Relaxed point defects in GaNa3As2 (Ibam)

Each is one defect in a periodic cell, named by the atoms that it adds and removes. Nearby atoms may have rearranged, and its site needn't be the most stable one. Unless it was free, the lattice is the bulk crystal's, which may come from another functional.

As in place of one Na atom (As21Ga10Na29, charge +3, atomic moments summing to 0.5 μB), relaxed in r2SCAN:
60
Lattice="-3.4403 6.7103 9.4974 3.4403 6.7103 -9.4974 -10.3208 6.7103 -3.1658" pbc="T T T"
Ga -6.928 13.403 -11.095
As -5.229 12.117 -9.682
Ga -6.814 13.576 -7.921
Na -2.127 9.201 -6.491
As -8.102 12.024 -6.491
As 2.058 8.083 -6.388
Na -8.875 9.229 -6.366
As -4.896 8.151 -6.345
As -5.421 14.866 -6.331
Na -5.381 11 -6.161
Na -8.191 15.912 -6.187
Na 0.004 6.706 -4.755
Ga -3.5 6.863 -4.752
Ga -6.808 13.406 -4.776
Na -3.386 13.523 -4.654
Na -1.317 10.902 -3.259
Na -2.173 4.221 -3.154
As -8.285 14.74 -3.23
Na -5.622 15.873 -3.17
As -2.057 8.085 -3.122
Na -4.782 9.228 -3.136
As -5.42 12.071 -3.148
Na -8.919 17.595 -3.115
As -5.084 5.394 -2.995
As -8.73 8.037 -3.018
Na -8.099 10.96 -3.048
Na 0.045 6.585 -1.638
As -6.877 6.742 -1.588
Ga -3.392 6.698 -1.58
Na -10.362 13.424 -1.642
Ga -6.88 13.429 -1.585
Na -3.389 13.411 -1.521
As -5.028 8.034 -0.155
Na -4.829 4.177 -0.059
Na -2.04 9.124 -0.067
Na -5.661 10.948 -0.113
As -2.094 5.272 -0.034
Na -8.971 9.222 -0.037
As -1.339 11.961 0.025
As -8.336 12.064 -0.023
Na -8.129 15.898 0.006
Na -1.403 2.43 0.067
As -5.47 14.744 0.058
Na -10.368 13.524 1.48
Ga -3.48 6.565 1.589
Na -3.485 13.278 1.631
Ga -6.949 13.402 1.603
Na -6.859 6.72 1.665
As -2.193 8.154 3.012
Na -8.387 11.011 3.009
As -12.33 12.042 3.103
As -4.86 5.327 3.226
Na -4.897 9.232 3.175
Na -1.27 10.936 3.152
Na -2.118 4.191 3.275
As -5.651 12.025 3.317
Ga -3.441 6.774 4.749
Na -10.33 13.436 4.663
As -4.693 8.143 6.489
Ga -3.395 6.562 7.908

As in place of one Na atom (As21Ga10Na29, charge +1, atomic moments summing to 0.5 μB), loosely relaxed in r2SCAN:
60
Lattice="-3.4403 6.7103 9.4974 3.4403 6.7103 -9.4974 -10.3208 6.7103 -3.1658" pbc="T T T"
Ga -7.123 13.407 -11.071
As -5.557 12.043 -9.556
Ga -6.892 13.512 -7.889
Na -8.925 9.174 -6.491
As -4.836 8.08 -6.35
Na -2.131 9.228 -6.429
As -8.202 12 -6.399
As 2.014 8.153 -6.331
As -5.473 14.85 -6.343
Na -8.216 15.917 -6.229
Na -5.472 10.917 -6.135
Ga -3.404 6.748 -4.757
Na -0.005 6.722 -4.752
Ga -6.843 13.411 -4.758
Na -6.875 6.69 -4.713
Na -3.426 13.491 -4.743
Na -1.352 10.917 -3.29
Na -2.121 4.213 -3.174
As -4.812 5.368 -3.168
As -2.02 8.112 -3.151
As -5.452 12.007 -3.175
As -8.273 14.779 -3.197
Na -5.62 15.975 -3.169
As -8.967 8.052 -3.087
Na -8.183 10.946 -3.118
Na -8.951 17.654 -3.145
Na -4.815 9.094 -3.011
As -7.443 6.623 -1.647
Ga -3.391 6.715 -1.575
Na 0.024 6.658 -1.615
Na -10.306 13.398 -1.595
Ga -6.856 13.416 -1.598
Na -3.446 13.423 -1.589
Na -4.825 4.32 -0.125
Na -8.926 9.15 -0.065
Na -1.462 2.461 -0.007
As -2.026 5.295 -0.004
As -4.771 8.09 0.018
Na -2.037 9.144 -0.027
Na -5.549 10.909 0.012
As -8.25 12.009 -0.029
As -1.438 11.981 -0.003
As -5.48 14.844 -0.015
Na -8.214 15.872 0.037
Na -6.885 6.751 1.49
Ga -3.405 6.694 1.586
Na -10.296 13.377 1.568
Ga -6.867 13.41 1.566
Na -3.493 13.413 1.589
Na -2.129 4.252 3.144
Na -4.76 9.181 3.099
Na -8.207 10.97 3.106
As -4.847 5.364 3.178
As -2.017 8.097 3.179
Na -1.431 10.931 3.163
As -12.36 12.016 3.17
As -5.48 12.014 3.171
Ga -3.429 6.725 4.759
As -4.77 8.121 6.406
Ga -3.463 6.61 7.896

As in place of one Na atom (As21Ga10Na29, charge -1, atomic moments summing to 0.5 μB), loosely relaxed in r2SCAN:
60
Lattice="-3.4403 6.7103 9.4974 3.4403 6.7103 -9.4974 -10.3208 6.7103 -3.1658" pbc="T T T"
Ga -7.039 13.299 -10.98
As -5.487 12.055 -9.502
Ga -6.81 13.558 -7.934
Na -1.99 9.259 -6.547
As 2.001 8.175 -6.367
As -8.258 12.2 -6.422
As -4.661 8.167 -6.325
As -5.482 14.895 -6.294
Na -8.221 15.903 -6.26
Na -5.908 10.692 -5.854
Na -9.267 9.639 -5.553
Na -6.813 6.938 -4.761
Na -3.441 13.425 -4.796
Ga -3.383 6.741 -4.714
Na 0.003 6.789 -4.748
Ga -6.91 13.478 -4.736
Na -1.192 10.868 -3.353
Na -2.206 4.223 -3.272
As -4.868 5.38 -3.164
As -9.189 7.881 -3.17
Na -4.523 9.255 -3.22
As -7.375 9.525 -3.155
As -5.523 12.097 -3.172
Na -5.555 15.94 -3.225
As -1.954 8.083 -3.081
As -8.283 14.889 -3.138
Na -8.911 17.764 -3.144
Ga -3.396 6.689 -1.558
Na -6.865 6.917 -1.587
Na -10.246 13.308 -1.614
Na -3.462 13.371 -1.633
Ga -6.89 13.464 -1.574
Na 0.061 6.614 -1.511
Na -9.198 9.55 -0.649
Na -5.952 10.587 -0.537
Na -4.831 4.333 -0.12
As -1.399 12.001 -0.079
As -2.028 5.208 -0.017
Na -2.049 9.173 0.041
As -5.375 14.863 -0.014
Na -8.135 15.922 0.034
Na -1.713 2.294 0.079
As -4.763 8.028 0.064
As -8.237 12.182 0.112
Na -11.545 17.525 0.419
Ga -3.363 6.634 1.574
Na -6.92 6.729 1.609
Na -3.467 13.211 1.564
Ga -6.744 13.458 1.615
Na -10.277 13.631 1.618
Na -4.674 9.23 2.989
Na -8.206 10.996 3.025
As -1.967 8.09 3.077
As -12.287 12.078 3.117
As -4.788 5.348 3.199
As -5.456 12.02 3.244
Na -2.083 4.293 3.28
Ga -3.361 6.822 4.707
As -4.834 8.156 6.252
Ga -3.545 6.633 7.746

As in place of one Ga atom (As21Ga9Na30, charge +2), relaxed in r2SCAN:
60
Lattice="-3.4403 6.7103 9.4974 3.4403 6.7103 -9.4974 -10.3208 6.7103 -3.1658" pbc="T T T"
As -6.883 13.443 -11.082
As -5.54 12.107 -9.552
Ga -6.864 13.395 -7.791
Na -9.027 9.204 -6.566
Na -2.203 9.205 -6.473
As 2.111 8.034 -6.361
As -4.872 8.093 -6.339
As -8.262 11.999 -6.307
As -5.481 14.804 -6.292
Na -8.173 15.926 -6.101
Na -5.616 10.844 -5.995
Ga -3.437 6.751 -4.751
Na -0.01 6.672 -4.729
Ga -6.887 13.415 -4.684
Na -3.437 13.372 -4.747
Na -1.263 10.847 -3.499
Na -2.147 4.228 -3.282
Na -8.939 17.658 -3.259
As -4.831 5.329 -3.17
As -2.005 8.099 -3.164
As -8.292 14.827 -3.155
As -8.996 8.033 -3.142
As -5.504 12.004 -3.122
Na -5.577 15.926 -3.073
Na -4.674 9.212 -3.025
Na -8.239 10.918 -2.983
Na -6.807 6.73 -1.582
Ga -3.401 6.7 -1.588
Na 0.012 6.683 -1.58
Na -10.319 13.438 -1.591
Ga -6.904 13.425 -1.561
Na -3.479 13.449 -1.597
Na -1.357 2.521 -0.288
Na -4.696 4.221 -0.031
As -2.007 5.317 -0.003
As -4.802 8.123 -0.012
Na -2.064 9.18 0.017
Na -5.617 10.929 0.01
As -8.307 12.02 -0.006
As -1.34 12.104 0.049
As -5.521 14.842 0.007
Na -8.256 15.898 -0.024
Na -8.961 9.226 0.275
Na -6.844 6.737 1.595
Ga -3.417 6.714 1.552
Na -10.322 13.398 1.566
Ga -6.917 13.408 1.581
Na -3.513 13.447 1.582
Na -2.079 4.218 2.979
As -4.813 5.288 3.115
As -2.028 8.122 3.147
Na -4.739 9.228 3.067
As -12.371 12.011 3.133
As -5.484 12.047 3.165
Na -8.169 10.943 3.29
Na -1.388 10.948 3.264
Ga -3.433 6.705 4.676
Na -10.308 13.39 4.724
As -4.841 8.089 6.285
Ga -3.454 6.684 7.784

Na in place of one As atom (As19Ga10Na31, charge +4), relaxed in r2SCAN:
60
Lattice="-3.4403 6.7103 9.4974 3.4403 6.7103 -9.4974 -10.3208 6.7103 -3.1658" pbc="T T T"
Ga -7.107 13.187 -10.842
As -5.37 12.083 -9.613
Ga -6.777 13.407 -7.884
As 2.181 8.173 -6.373
Na -2.18 9.195 -6.438
As -8.182 11.925 -6.439
As -4.869 8.043 -6.266
Na -8.337 8.843 -6.267
As -5.414 14.759 -6.28
Na -8.081 15.943 -6.062
Na -5.422 10.929 -6.045
Ga -3.404 6.676 -4.652
Na 0.08 6.903 -4.728
Ga -6.843 13.367 -4.728
Na -3.371 13.488 -4.606
Na -1.209 10.72 -3.463
As -8.283 14.705 -3.181
As -4.875 5.31 -3.058
As -1.998 8.028 -3.083
Na -4.583 9.241 -3.133
As -5.483 12.006 -3.117
Na -8.316 11.243 -2.954
Na -5.658 15.911 -3.022
Na -9.019 17.508 -3.033
Na -2.382 4.128 -2.666
Na 0.022 6.575 -1.597
Ga -3.419 6.704 -1.5
Na -6.783 6.777 -1.527
Ga -6.852 13.447 -1.519
Na -3.477 13.404 -1.526
Na -10.356 13.54 -1.531
Na -2.086 9.136 -0.073
Na -5.577 10.92 -0.135
Na -4.78 4.229 -0.014
As -4.823 8.088 0.032
As -8.267 12.034 0.015
As -2.03 5.287 0.11
As -1.417 11.983 0.084
As -5.442 14.787 0.103
Na -11.238 17.377 0.14
Na -1.638 2.334 0.16
Na -8.1 15.884 0.189
Na -8.911 9.278 0.464
Na -6.851 6.59 1.647
Ga -3.447 6.693 1.639
Na -10.292 13.321 1.551
Ga -6.872 13.334 1.655
Na -3.483 13.311 1.688
Na -5.105 9.075 2.722
Na -2.099 4.249 3.06
As -2.143 8.176 3.242
As -4.799 5.355 3.317
As -5.451 11.985 3.295
As -12.357 12.07 3.301
Na -8.08 10.85 3.459
Na -10.148 13.139 4.715
Ga -3.423 6.798 4.829
Na -3.509 10.408 4.86
As -4.639 8.229 6.599
Ga -3.683 6.416 7.826

Na in place of one As atom (As19Ga10Na31, charge -2), relaxed in r2SCAN:
60
Lattice="-3.4403 6.7103 9.4974 3.4403 6.7103 -9.4974 -10.3208 6.7103 -3.1658" pbc="T T T"
Ga -6.616 13.266 -11.251
As -5.414 11.697 -9.269
Ga -6.822 13.386 -8.094
As 2.159 8.134 -6.559
Na -8.124 15.875 -6.562
As -5.409 14.881 -6.48
Na -5.803 10.783 -6.374
As -8.339 12.239 -6.43
As -4.88 8.02 -6.344
Na -2.259 9.25 -6.286
Ga -6.779 13.537 -4.883
Na -0.007 6.935 -4.828
Na -3.422 13.457 -4.818
Ga -3.488 6.699 -4.734
Na 1.155 2.666 -3.376
Na -4.928 9.231 -3.265
Na -8.306 11.604 -3.291
As -5.405 12.154 -3.269
Na -9.1 17.511 -3.35
Na -2.038 4.35 -3.181
As -4.837 5.242 -3.151
As -8.166 14.793 -3.184
As -2.179 8.147 -3.147
Na -8.562 8.669 -3.085
Na -5.333 15.799 -3.146
Na -1.306 10.92 -2.968
Ga -3.517 6.692 -1.561
Na -0.052 6.909 -1.617
Na -3.345 13.331 -1.611
Na -10.338 13.527 -1.557
Ga -6.714 13.469 -1.59
Na -6.941 6.394 -1.462
Na -1.61 2.38 -0.085
Na -5.581 10.831 -0.114
Na -4.766 4.256 0.038
As -2.019 5.359 0.007
Na -2.342 9.116 0.005
As -1.494 11.797 0.007
As -8.203 12.105 -0.048
As -5.326 14.825 0.019
As -4.977 7.95 0.058
Na -8.129 15.722 0.076
Na -8.959 9.299 0.208
Na -10.365 13.349 1.589
Na -3.374 13.284 1.577
Ga -6.789 13.417 1.602
Na -6.904 6.504 1.658
Ga -3.471 6.671 1.664
Na -1.261 10.857 2.922
Na -2.122 4.193 3.214
As -2.097 8.086 3.25
Na -4.865 9.165 3.231
Na -8.161 10.992 3.244
As -12.339 11.935 3.201
As -5.443 12.051 3.239
As -4.8 5.269 3.281
Na -10.314 13.321 4.729
Ga -3.477 6.705 4.897
As -4.991 8.229 6.224
Ga -3.405 6.848 8.047

Na in place of one As atom (As19Ga10Na31, charge -1, atomic moments summing to 0.3 μB), relaxed in r2SCAN:
60
Lattice="-3.4403 6.7103 9.4974 3.4403 6.7103 -9.4974 -10.3208 6.7103 -3.1658" pbc="T T T"
Ga -6.54 13.279 -11.164
As -5.432 11.708 -9.244
Ga -6.831 13.376 -8.037
As 2.187 8.122 -6.508
Na -8.127 15.897 -6.526
Na -5.795 10.776 -6.374
As -8.358 12.192 -6.391
As -5.42 14.846 -6.428
As -4.861 8.019 -6.328
Na -2.231 9.235 -6.31
Ga -6.812 13.501 -4.854
Na 0.018 6.909 -4.826
Na -3.461 13.343 -4.821
Ga -3.458 6.698 -4.739
Na 1.107 2.649 -3.435
Na -9.071 17.539 -3.391
Na -8.454 11.674 -3.267
Na -2.044 4.323 -3.2
As -4.832 5.26 -3.159
As -2.134 8.15 -3.167
Na -4.845 9.204 -3.211
As -5.494 12.05 -3.244
As -8.177 14.804 -3.177
Na -5.341 15.802 -3.16
Na -8.586 8.691 -3.017
Na -1.267 10.933 -2.999
Ga -3.466 6.693 -1.576
Na -0.056 6.932 -1.626
Na -3.383 13.285 -1.64
Ga -6.749 13.447 -1.587
Na -10.367 13.589 -1.553
Na -6.913 6.359 -1.45
Na -1.676 2.314 -0.099
Na -5.607 10.85 -0.05
As -1.988 5.334 -0.002
As -4.933 7.975 0.011
Na -2.313 9.223 0.007
As -1.392 11.936 -0.016
As -8.246 12.102 -0.045
As -5.348 14.789 0.02
Na -8.128 15.744 0.049
Na -4.731 4.227 0.052
Na -8.962 9.297 0.319
Na -6.892 6.542 1.637
Ga -3.447 6.68 1.63
Na -3.351 13.318 1.583
Na -10.362 13.388 1.58
Ga -6.812 13.399 1.599
Na -1.287 10.911 2.945
Na -2.089 4.195 3.189
As -4.789 5.259 3.212
As -2.115 8.122 3.214
Na -4.902 9.136 3.227
As -12.34 11.967 3.151
As -5.436 12.043 3.201
Na -8.145 10.953 3.303
Na -10.315 13.291 4.707
Ga -3.498 6.7 4.839
As -5.04 8.187 6.181
Ga -3.361 6.917 7.978

Ga in place of one As atom (As19Ga11Na30, charge -2), relaxed in r2SCAN:
60
Lattice="-3.4403 6.7103 9.4974 3.4403 6.7103 -9.4974 -10.3208 6.7103 -3.1658" pbc="T T T"
Ga -6.732 13.494 -11.181
As -5.477 11.925 -9.413
Ga -6.888 13.41 -7.964
Na 0.045 6.703 -7.921
Na -8.21 15.853 -6.478
Na -5.619 10.887 -6.436
As -5.487 14.837 -6.362
As -4.841 8.062 -6.333
As 2 8.101 -6.307
As -8.296 12.067 -6.335
Na -9.038 9.237 -6.204
Na -2.15 9.199 -6.244
Ga -6.859 13.446 -4.773
Na -3.438 13.423 -4.793
Ga -3.456 6.676 -4.73
Na -0.037 6.75 -4.727
As -4.798 5.233 -3.165
Ga -8.726 8.231 -3.169
Na -5.073 9.107 -3.187
Na -8.178 11.063 -3.216
As -5.43 12.083 -3.175
As -8.263 14.808 -3.156
Na -5.511 15.849 -3.191
Na -9.016 17.646 -3.201
Na -2.088 4.205 -3.118
As -2.139 8.143 -3.147
Na -1.338 10.974 -3.01
Na -6.891 6.589 -1.563
Ga -3.49 6.709 -1.572
Na -0.029 6.76 -1.583
Na -10.327 13.406 -1.579
Ga -6.833 13.432 -1.586
Na -3.362 13.468 -1.587
Na -9.05 9.253 -0.184
As -2.063 5.348 0.003
As -4.899 8.069 0.025
Na -2.203 9.188 0.024
Na -5.531 10.923 -0.022
As -1.404 11.979 -0.009
As -8.234 12.058 0.008
As -5.443 14.829 0.002
Na -8.187 15.863 0.005
Na -1.193 2.552 0.083
Na -4.757 4.222 0.072
Na -6.926 6.684 1.584
Ga -3.459 6.715 1.605
Na -10.334 13.405 1.585
Ga -6.843 13.44 1.591
Na -1.312 10.96 3.03
Na -8.184 10.933 3.097
As -12.355 11.932 3.087
As -4.857 5.296 3.155
As -2.044 8.114 3.178
As -5.465 12.031 3.179
Na -2.184 4.185 3.277
Na -4.773 9.185 3.268
Na -10.317 13.308 4.731
Ga -3.443 6.69 4.772
As -4.862 8.116 6.24
Ga -3.289 6.803 7.993

Ga in place of one Na atom (As20Ga11Na29, charge +2), relaxed in r2SCAN:
60
Lattice="-3.4403 6.7103 9.4974 3.4403 6.7103 -9.4974 -10.3208 6.7103 -3.1658" pbc="T T T"
Ga -6.881 13.406 -11.091
As -5.202 12.092 -9.701
Ga -6.745 13.521 -7.957
As -8.112 12.046 -6.488
As 2.093 8.088 -6.372
Na -8.882 9.242 -6.359
Na -2.157 9.187 -6.402
As -4.927 8.137 -6.337
As -5.394 14.853 -6.335
Na -8.153 15.891 -6.277
Na -5.401 10.993 -6.212
Na 0.001 6.712 -4.754
Ga -6.805 13.413 -4.786
Ga -3.566 6.814 -4.715
Na -3.375 13.493 -4.667
Na -1.321 10.901 -3.171
As -8.277 14.737 -3.232
Na -5.618 15.877 -3.166
Na -2.242 4.22 -3.144
As -2.091 8.085 -3.129
Na -4.837 9.214 -3.13
Na -8.103 10.957 -3.078
As -5.419 12.074 -3.149
Na -8.92 17.579 -3.14
As -5.117 5.377 -2.969
As -8.661 8.044 -2.976
Na 0.026 6.622 -1.639
Ga -6.877 6.72 -1.585
Ga -3.437 6.697 -1.578
Na -10.373 13.448 -1.648
Ga -6.88 13.427 -1.585
Na -3.383 13.443 -1.522
As -5.093 8.043 -0.194
Na -2.168 9.154 -0.051
Na -5.65 10.961 -0.097
Na -4.834 4.164 -0.038
As -2.104 5.285 -0.024
Na -8.919 9.214 -0.039
As -1.329 11.983 0.017
As -8.339 12.07 -0.023
Na -8.131 15.893 0.001
Na -1.266 2.455 0.065
As -5.479 14.741 0.065
Na -10.39 13.491 1.485
Ga -3.535 6.607 1.562
Na -6.858 6.701 1.633
Na -3.461 13.324 1.638
Ga -6.954 13.409 1.616
As -2.194 8.151 3.018
Na -8.361 11.003 3.041
Na -1.191 10.931 3.132
As -12.335 12.022 3.11
Na -2.117 4.21 3.185
As -4.861 5.314 3.217
Na -4.881 9.25 3.174
As -5.642 12.05 3.316
Ga -3.443 6.758 4.749
Na -10.344 13.413 4.687
As -4.691 8.14 6.482
Ga -3.341 6.605 7.933

Ga in place of one Na atom (As20Ga11Na29, charge +1, atomic moments summing to 0.5 μB), relaxed in r2SCAN:
60
Lattice="-3.4403 6.7103 9.4974 3.4403 6.7103 -9.4974 -10.3208 6.7103 -3.1658" pbc="T T T"
Ga -6.872 13.417 -11.087
As -5.281 12.085 -9.607
Ga -6.799 13.469 -7.937
As 2.081 8.094 -6.364
Na -2.142 9.188 -6.392
As -8.179 12.021 -6.407
As -4.891 8.12 -6.344
Na -8.929 9.22 -6.348
As -5.43 14.834 -6.324
Na -8.175 15.895 -6.292
Na -5.446 10.977 -6.222
Na 0.006 6.694 -4.755
Ga -6.836 13.411 -4.762
Ga -3.513 6.759 -4.737
Na -3.396 13.475 -4.692
Na -2.229 4.224 -3.156
Na -1.317 10.908 -3.166
As -8.278 14.769 -3.205
Na -5.595 15.884 -3.177
As -5.034 5.365 -3.067
As -8.742 8.062 -3.065
As -2.079 8.09 -3.142
Na -4.834 9.174 -3.111
Na -8.137 10.955 -3.111
As -5.436 12.05 -3.149
Na -8.91 17.633 -3.113
Ga -6.877 6.723 -1.586
Ga -3.447 6.707 -1.584
Na 0.012 6.651 -1.622
Na -10.363 13.447 -1.636
Ga -6.881 13.423 -1.585
Na -3.395 13.435 -1.548
Na -4.845 4.216 -0.056
As -5.019 8.057 -0.105
Na -8.914 9.173 -0.051
Na -1.253 2.484 0.025
As -2.093 5.296 -0.029
Na -2.182 9.185 -0.02
Na -5.622 10.952 -0.046
As -8.323 12.047 -0.02
As -1.34 11.997 0.017
As -5.479 14.773 0.033
Na -8.152 15.903 0.017
Na -10.362 13.475 1.52
Na -6.864 6.703 1.628
Ga -3.497 6.655 1.563
Na -3.447 13.349 1.603
Ga -6.924 13.411 1.592
As -2.133 8.146 3.083
Na -1.208 10.934 3.142
Na -8.309 10.978 3.062
As -12.347 12.028 3.13
Na -2.12 4.216 3.177
As -4.849 5.318 3.198
Na -4.841 9.216 3.179
As -5.57 12.027 3.231
Ga -3.441 6.744 4.748
Na -10.338 13.413 4.699
As -4.751 8.14 6.413
Ga -3.379 6.657 7.929

Na in place of one Ga atom (As48Ga23Na73, charge -2), relaxed in r2SCAN:
144
Lattice="10.3208 -6.7103 -9.4974 -10.3208 -6.7103 -9.4974 6.8806 13.4206 -6.3316" pbc="T T T"
Na 6.882 -0.014 -23.746
Na 5.697 -2.522 -22.273
As 5.339 1.563 -21.979
Ga 6.888 0.017 -20.693
Ga 3.457 -6.681 -20.598
Na 3.449 0.008 -20.55
Na 2.139 -9.105 -19.089
Na 8.204 -2.493 -19.136
Na 5.556 2.515 -19.145
As 2.047 -5.298 -19.014
Na 4.76 -4.193 -19.029
Na 1.337 -2.461 -19.025
As 5.481 -1.392 -19.012
As 1.384 1.384 -18.97
As 8.27 1.425 -18.998
Na 2.139 4.216 -18.993
Na 9.012 4.213 -19.031
Ga 6.877 0.009 -17.473
Na -0.001 -6.683 -17.428
Ga 3.453 -6.679 -17.422
Ga -0.005 -0.009 -17.41
Na 3.459 0.004 -17.426
Na 10.293 -0.001 -17.428
Na 1.192 -10.86 -16.001
As 15.659 5.164 -16.034
Na 5.571 -2.472 -15.92
As 12.345 1.388 -15.853
Na 8.186 2.499 -15.921
Na 11.764 4.29 -15.866
Na 4.72 -9.197 -15.822
As 2.031 -8.053 -15.847
As -2.033 -5.304 -15.831
As 4.85 -5.299 -15.831
Na 2.137 -4.219 -15.819
Na -1.303 -2.488 -15.831
As 1.413 -1.4 -15.833
As 8.271 -1.38 -15.844
As -1.399 1.356 -15.816
As 5.478 1.392 -15.838
Na 1.291 2.502 -15.82
Na 4.733 4.214 -15.842
As 2.027 5.339 -15.833
As 8.943 5.325 -15.832
Na -2.14 -9.107 -15.719
Na -2.244 4.163 -15.728
Ga 3.436 -6.685 -14.257
Na 3.462 -0.009 -14.252
Ga 6.88 0.005 -14.274
Na 10.301 0.013 -14.266
Ga -3.447 -6.669 -14.227
Na 0.01 -6.682 -14.231
Na 6.904 -6.696 -14.242
Na -3.431 -0.016 -14.243
Ga 0.021 -0.018 -14.24
Na -0.099 6.719 -14.247
Ga 3.423 6.718 -14.241
Na 6.875 6.724 -14.24
Ga 10.338 6.716 -14.249
Na 13.865 6.713 -14.248
As 4.828 -8.077 -12.695
As -4.837 -5.287 -12.667
As 2.041 -5.293 -12.657
As 8.927 -5.29 -12.656
Na 4.779 -4.222 -12.66
Na -5.601 -2.479 -12.651
Na 8.211 -2.487 -12.655
As 5.489 -1.388 -12.664
As 12.355 -1.344 -12.685
As -5.457 1.39 -12.678
As 1.434 1.362 -12.655
As 8.264 1.407 -12.677
Na 5.53 2.479 -12.695
Na 12.491 2.521 -12.707
Na 9.03 4.212 -12.683
As 4.81 5.299 -12.68
As 11.735 5.339 -12.662
As 2.023 8.097 -12.659
As 8.944 8.111 -12.666
As -2.039 -8.05 -12.639
Na -2.127 -4.213 -12.634
Na 1.343 -2.472 -12.643
As -1.382 -1.393 -12.648
Na -1.284 2.42 -12.582
Na 1.98 4.274 -12.642
As -1.887 5.166 -12.46
Na -6.884 -6.705 -11.095
Ga -3.448 -6.682 -11.066
Na 0.001 -6.683 -11.05
Ga 3.444 -6.699 -11.088
Na 6.89 -6.69 -11.112
Na -3.42 0.004 -11.072
Na 3.457 -0.013 -11.061
Ga 6.874 0.02 -11.089
Na 10.317 0.052 -11.107
Ga 3.43 6.7 -11.088
Na 6.88 6.69 -11.104
Ga 10.32 6.714 -11.082
Ga 0.03 -0.018 -11.05
Na -0.011 6.753 -11.048
As -8.78 -5.144 -9.676
As -2.067 -5.283 -9.473
As 4.861 -5.327 -9.503
Na -4.889 -4.253 -9.497
Na 2.154 -4.221 -9.479
Na -1.31 -2.465 -9.467
Na 5.585 -2.487 -9.481
As -5.46 -1.355 -9.499
As 1.425 -1.406 -9.47
As 8.279 -1.346 -9.503
As -1.377 1.353 -9.469
As 5.47 1.409 -9.497
Na 1.298 2.495 -9.478
Na 8.186 2.492 -9.505
Na 4.734 4.226 -9.509
As 2.03 5.318 -9.487
As 8.92 5.307 -9.508
As 4.845 8.071 -9.524
Na 2.137 9.215 -9.482
Na 9.008 9.221 -9.479
Na 5.556 10.937 -9.37
Na 9.119 -4.157 -9.329
Na -3.421 0.004 -7.896
Ga 0.011 -0.014 -7.871
Na 3.433 0.022 -7.888
Ga 6.873 0.02 -7.911
Ga 3.435 6.696 -7.933
Na 6.885 6.692 -7.93
Na 4.743 9.138 -6.431
Na 4.883 -4.269 -6.317
Na -2.163 -4.191 -6.302
As -1.389 -1.393 -6.303
As 5.464 -1.353 -6.319
As 1.4 1.397 -6.314
Na -1.293 2.515 -6.272
Na 5.56 2.494 -6.324
Na 2.124 4.224 -6.315
As 4.845 5.325 -6.334
Na 1.333 -2.474 -6.238
Ga 3.438 6.729 -4.765
Ga 0.002 0.011 -4.682
Na 3.421 0.033 -4.713
As 1.406 -1.391 -3.148
Na 1.326 2.505 -3.007
Ga -0.001 0.014 -1.466
